Relaxed structures: I41/a CaZnF4(001) on Fd-3m Si(110)

3 cells of CaZnF4(001) on 4 of Si(110), with [110] along [1-10]; the film is strained by +3.7% and −2.3% in the plane and −0.5% along its normal. The learned potential PET-MAD placed the film on the substrate, for up to three pairs of terminations. DFT then relaxed up to 6 Å on each side of the interface, with the rest of the substrate held and the rest of the film rigid, and the same atoms of each slab alone.

The interface (21 Ca, 84 F, 8 H, 96 Si and 21 Zn atoms), relaxed in r2SCAN+rVV10:
230
Lattice="-7.6806 0 0 -3.8403 -10.862 0 0 0 56" pbc="T T F"
H -7.673 -8.639 6.876
H -3.832 -8.639 6.876
H -9.589 -6.282 6.876
H -5.749 -6.282 6.876
H -7.673 -3.208 6.876
H -3.832 -3.208 6.876
H -5.749 -0.851 6.876
H -1.909 -0.851 6.876
Si -9.593 -10.842 8.091
Si -5.753 -10.842 8.091
Si -7.672 -9.507 8.093
Si -3.832 -9.507 8.093
Si -5.753 -5.411 8.091
Si -1.913 -5.411 8.091
Si -7.672 -4.076 8.093
Si -3.832 -4.076 8.093
Si -7.675 -8.139 9.992
Si -3.834 -8.139 9.992
Si -9.594 -6.785 9.991
Si -5.754 -6.785 9.991
Si -7.675 -2.708 9.992
Si -3.835 -2.708 9.992
Si -5.754 -1.354 9.991
Si -1.913 -1.354 9.991
Si -9.598 -10.858 11.906
Si -5.758 -10.858 11.906
Si -7.677 -9.503 11.905
Si -3.836 -9.503 11.905
Si -9.598 -5.427 11.906
Si -5.758 -5.427 11.906
Si -7.677 -4.072 11.905
Si -3.836 -4.072 11.905
Si -7.681 -8.146 13.819
Si -3.84 -8.146 13.819
Si -9.601 -6.789 13.819
Si -5.76 -6.789 13.819
Si -7.681 -2.716 13.819
Si -3.84 -2.716 13.819
Si -5.76 -1.358 13.819
Si -1.92 -1.358 13.819
Si -7.681 -9.504 15.739
Si -3.84 -9.504 15.739
Si -5.76 -5.431 15.739
Si -1.92 -5.431 15.739
Si -7.681 -4.073 15.739
Si -3.84 -4.073 15.739
Si -5.76 0 15.739
Si -1.92 0 15.739
Si -7.681 -8.146 17.659
Si -3.84 -8.146 17.659
Si -9.601 -6.789 17.659
Si -5.76 -6.789 17.659
Si -7.681 -2.716 17.659
Si -3.84 -2.716 17.659
Si -5.76 -1.358 17.659
Si -1.92 -1.358 17.659
Si -7.681 -9.504 19.58
Si -3.84 -9.504 19.58
Si -5.76 -5.431 19.58
Si -1.92 -5.431 19.58
Si -7.681 -4.073 19.58
Si -3.84 -4.073 19.58
Si -5.76 0 19.58
Si -1.92 0 19.58
Si -7.681 -8.146 21.5
Si -3.84 -8.146 21.5
Si -9.601 -6.789 21.5
Si -5.76 -6.789 21.5
Si -7.681 -2.716 21.5
Si -3.84 -2.716 21.5
Si -5.76 -1.358 21.5
Si -1.92 -1.358 21.5
Si -7.681 -9.504 23.42
Si -3.84 -9.504 23.42
Si -5.76 -5.431 23.42
Si -1.92 -5.431 23.42
Si -7.681 -4.073 23.42
Si -3.84 -4.073 23.42
Si -5.76 0 23.42
Si -1.92 0 23.42
Si -7.661 -8.159 25.339
Si -3.84 -8.151 25.323
Si -9.59 -6.829 25.337
Si -7.686 -2.717 25.343
Si -3.846 -2.713 25.334
Si -1.927 -1.358 25.343
Si -5.75 -6.779 25.354
Si -5.767 -1.346 25.361
Si -5.756 -10.839 27.25
Si -3.844 -9.495 27.248
Si -7.709 -4.164 27.201
Si -3.792 -4.144 27.197
Si -9.599 -10.85 27.293
Si -7.69 -9.485 27.287
Si -9.603 -5.514 27.276
Si -5.757 -5.466 27.31
Si -3.939 -7.983 29.028
Si -7.655 -2.765 29.033
Si -3.669 -2.683 28.988
Si -5.689 -1.554 29.032
Si -7.706 -7.999 29.11
Si -1.796 -1.252 29.223
Si -9.681 -6.713 29.324
Si -5.812 -6.626 29.357
F -3.851 -8.945 30.435
F -7.615 -3.683 30.446
F -3.548 -3.556 30.42
F -7.778 -8.978 30.466
Zn -5.166 -10.629 31.045
Zn -5.758 -1.587 31.354
Zn -2.492 -6.047 31.618
F -7.132 -0.252 31.561
F -4.246 -0.416 31.863
Ca -9.553 -9.438 32.05
Ca -6.356 -5.274 32.084
Ca -2.79 -2.156 32.299
F -4.143 -5.528 32.444
F -8.504 -5.885 32.643
F -5.008 -2.861 32.594
F -5.164 -9.822 32.718
F -8.364 -2.115 33.035
F -2.806 -7.666 33.217
F -7.977 -9.035 33.412
F -6.136 -6.924 33.595
F -2.547 -3.821 33.701
F -10.021 -10.669 33.854
F -6.678 -4.221 33.951
F -2.839 -0.884 34.052
Zn -4.414 -7.332 34.359
Zn -8.437 -3.587 34.55
Ca -0.651 -0.146 34.646
Zn -8.242 -10.778 34.693
Ca -8.197 -7.256 34.736
Ca -4.558 -3.7 34.797
F -4.804 -8.859 35.447
F -4.067 -5.795 35.487
F -8.694 -5.214 35.611
F -4.893 -1.617 35.591
F -7.992 -2.127 35.728
F -8.012 -9.305 35.889
F -10.534 -10.63 36.436
F -9.882 -7.514 36.438
F -6.694 -7.009 36.436
F -6.042 -3.894 36.438
F -2.853 -3.389 36.436
F -2.201 -0.273 36.438
Ca -6.367 -9.072 37.398
Ca -2.527 -5.451 37.398
Ca -6.367 -1.83 37.398
Zn -10.209 -9.072 37.532
Zn -6.369 -5.452 37.532
Zn -2.528 -1.831 37.532
F -8.499 -9.306 38.426
F -4.238 -8.833 38.426
F -4.659 -5.685 38.426
F -8.079 -5.213 38.426
F -0.818 -2.065 38.426
F -4.238 -1.592 38.426
F -6.159 -10.642 39.136
F -6.578 -7.497 39.138
F -9.999 -7.021 39.136
F -2.738 -3.876 39.138
F -6.159 -3.401 39.136
F -6.578 -0.255 39.138
Zn -8.289 -7.263 40.029
Zn -4.449 -3.642 40.029
Zn -0.609 -0.021 40.029
Ca -4.448 -7.261 40.164
Ca -8.288 -3.64 40.164
Ca -4.448 -0.02 40.164
F -4.122 -9.325 41.126
F -8.615 -8.819 41.126
F -7.962 -5.705 41.126
F -4.775 -5.199 41.126
F -4.122 -2.084 41.126
F -0.934 -1.578 41.126
F -6.694 -10.63 41.868
F -6.042 -7.514 41.87
F -2.853 -7.009 41.868
F -2.201 -3.894 41.87
F -6.694 -3.389 41.868
F -6.042 -0.273 41.87
Ca -10.208 -9.072 42.83
Ca -6.367 -5.451 42.83
Ca -2.527 -1.83 42.83
Zn -6.369 -9.072 42.965
Zn -2.528 -5.452 42.965
Zn -6.369 -1.831 42.965
F -4.659 -9.306 43.858
F -8.079 -8.833 43.858
F -8.499 -5.685 43.858
F -4.238 -5.213 43.858
F -4.659 -2.065 43.858
F -8.079 -1.592 43.858
F -10.024 -10.627 44.59
F -2.712 -7.51 44.59
F -6.184 -7.006 44.59
F -6.552 -3.889 44.59
F -2.344 -3.386 44.59
F -2.712 -0.269 44.59
Zn -4.449 -7.26 45.418
Zn -8.289 -3.639 45.418
Zn -4.449 -0.019 45.418
Ca -8.289 -7.259 45.639
Ca -4.449 -3.639 45.639
Ca -0.608 -0.018 45.639
F -7.891 -9.334 46.494
F -4.843 -8.806 46.495
F -4.05 -5.714 46.494
F -8.683 -5.186 46.495
F -7.891 -2.093 46.494
F -4.843 -1.565 46.495
F -10.565 -10.637 47.42
F -9.849 -7.504 47.424
F -6.724 -7.016 47.42
F -6.009 -3.883 47.424
F -2.884 -3.395 47.42
F -2.169 -0.262 47.424
Ca -6.369 -9.07 48.243
Ca -2.528 -5.449 48.243
Ca -6.369 -1.829 48.243
Zn -10.209 -9.071 48.52
Zn -6.369 -5.45 48.52
Zn -2.529 -1.83 48.52
F -8.452 -9.22 49.225
F -4.284 -8.921 49.224
F -4.612 -5.599 49.225
F -8.124 -5.3 49.224
F -0.772 -1.978 49.225
F -4.284 -1.68 49.224

The strained slab of I41/a CaZnF4(001) alone (21 Ca, 84 F and 21 Zn atoms), relaxed in r2SCAN+rVV10:
126
Lattice="-7.6806 0 0 -3.8403 -10.862 0 0 0 32" pbc="T T F"
F -6.267 -7.653 6.929
F -2.64 -7.33 6.929
F -2.427 -4.032 6.928
F -6.48 -3.71 6.929
F -6.268 -0.412 6.928
F -2.639 -0.089 6.928
Zn -6.372 -9.302 7.844
Zn -2.531 -5.681 7.844
Zn -6.372 -2.061 7.844
Ca -10.212 -9.302 7.913
Ca -6.372 -5.681 7.913
Ca -2.531 -2.061 7.913
F -4.65 -9.514 8.767
F -8.094 -9.09 8.767
F -8.49 -5.894 8.767
F -4.253 -5.469 8.766
F -4.65 -2.273 8.767
F -8.094 -1.849 8.767
F -10.017 -10.846 9.644
F -10.407 -7.759 9.645
F -6.176 -7.226 9.644
F -6.566 -4.139 9.645
F -2.336 -3.605 9.644
F -2.726 -0.518 9.645
Zn -4.452 -7.495 10.475
Zn -8.292 -3.874 10.475
Zn -4.452 -0.253 10.475
Ca -8.291 -7.495 10.586
Ca -4.451 -3.874 10.586
Ca -0.611 -0.253 10.586
F -7.939 -9.545 11.535
F -4.8 -9.065 11.535
F -4.099 -5.925 11.535
F -8.64 -5.444 11.536
F -7.939 -2.304 11.535
F -4.8 -1.823 11.535
F -9.884 -7.748 12.317
F -6.696 -7.243 12.315
F -6.044 -4.127 12.317
F -2.856 -3.622 12.315
F -2.203 -0.506 12.317
F -6.696 -0.001 12.315
Ca -6.37 -9.305 13.277
Ca -2.529 -5.684 13.277
Ca -6.37 -2.064 13.277
Zn -10.211 -9.306 13.411
Zn -6.371 -5.685 13.411
Zn -2.53 -2.065 13.411
F -8.501 -9.54 14.305
F -4.24 -9.067 14.305
F -4.661 -5.919 14.305
F -8.081 -5.446 14.305
F -0.82 -2.298 14.305
F -4.24 -1.825 14.305
F -6.58 -7.73 15.017
F -10.001 -7.255 15.016
F -2.74 -4.11 15.017
F -6.161 -3.634 15.016
F -6.58 -0.489 15.017
F -2.32 -0.013 15.016
Zn -8.291 -7.496 15.909
Zn -4.451 -3.875 15.909
Zn -0.611 -0.255 15.909
Ca -4.45 -7.495 16.043
Ca -8.29 -3.874 16.043
Ca -4.45 -0.253 16.043
F -4.124 -9.559 17.005
F -8.617 -9.053 17.005
F -7.964 -5.938 17.005
F -4.777 -5.432 17.005
F -4.124 -2.317 17.005
F -0.936 -1.811 17.005
F -6.044 -7.748 17.749
F -2.856 -7.243 17.748
F -2.203 -4.127 17.749
F -6.696 -3.622 17.748
F -6.044 -0.506 17.749
F -2.856 -0.001 17.748
Ca -10.21 -9.305 18.709
Ca -6.37 -5.684 18.709
Ca -2.529 -2.064 18.709
Zn -6.371 -9.306 18.844
Zn -2.53 -5.685 18.844
Zn -6.371 -2.065 18.844
F -4.661 -9.54 19.738
F -8.081 -9.067 19.737
F -8.501 -5.919 19.738
F -4.24 -5.446 19.737
F -4.661 -2.298 19.738
F -8.081 -1.825 19.737
F -10.027 -10.861 20.469
F -10.395 -7.744 20.469
F -6.186 -7.24 20.469
F -6.554 -4.123 20.469
F -2.346 -3.619 20.469
F -2.714 -0.502 20.469
Zn -4.451 -7.494 21.297
Zn -8.291 -3.873 21.297
Zn -4.451 -0.252 21.297
Ca -8.291 -7.493 21.518
Ca -4.451 -3.872 21.518
Ca -0.611 -0.252 21.518
F -7.893 -9.568 22.373
F -4.845 -9.04 22.374
F -4.052 -5.947 22.373
F -8.685 -5.419 22.374
F -7.893 -2.326 22.373
F -4.845 -1.798 22.374
F -9.851 -7.737 23.303
F -6.727 -7.25 23.299
F -6.011 -4.117 23.303
F -2.886 -3.629 23.299
F -2.171 -0.496 23.303
F -6.727 -0.008 23.299
Ca -6.371 -9.304 24.122
Ca -2.53 -5.683 24.122
Ca -6.371 -2.062 24.122
Zn -10.211 -9.304 24.399
Zn -6.371 -5.684 24.399
Zn -2.531 -2.063 24.399
F -8.454 -9.453 25.104
F -4.286 -9.154 25.103
F -4.614 -5.833 25.104
F -8.126 -5.534 25.103
F -8.454 -2.212 25.104
F -4.286 -1.913 25.103
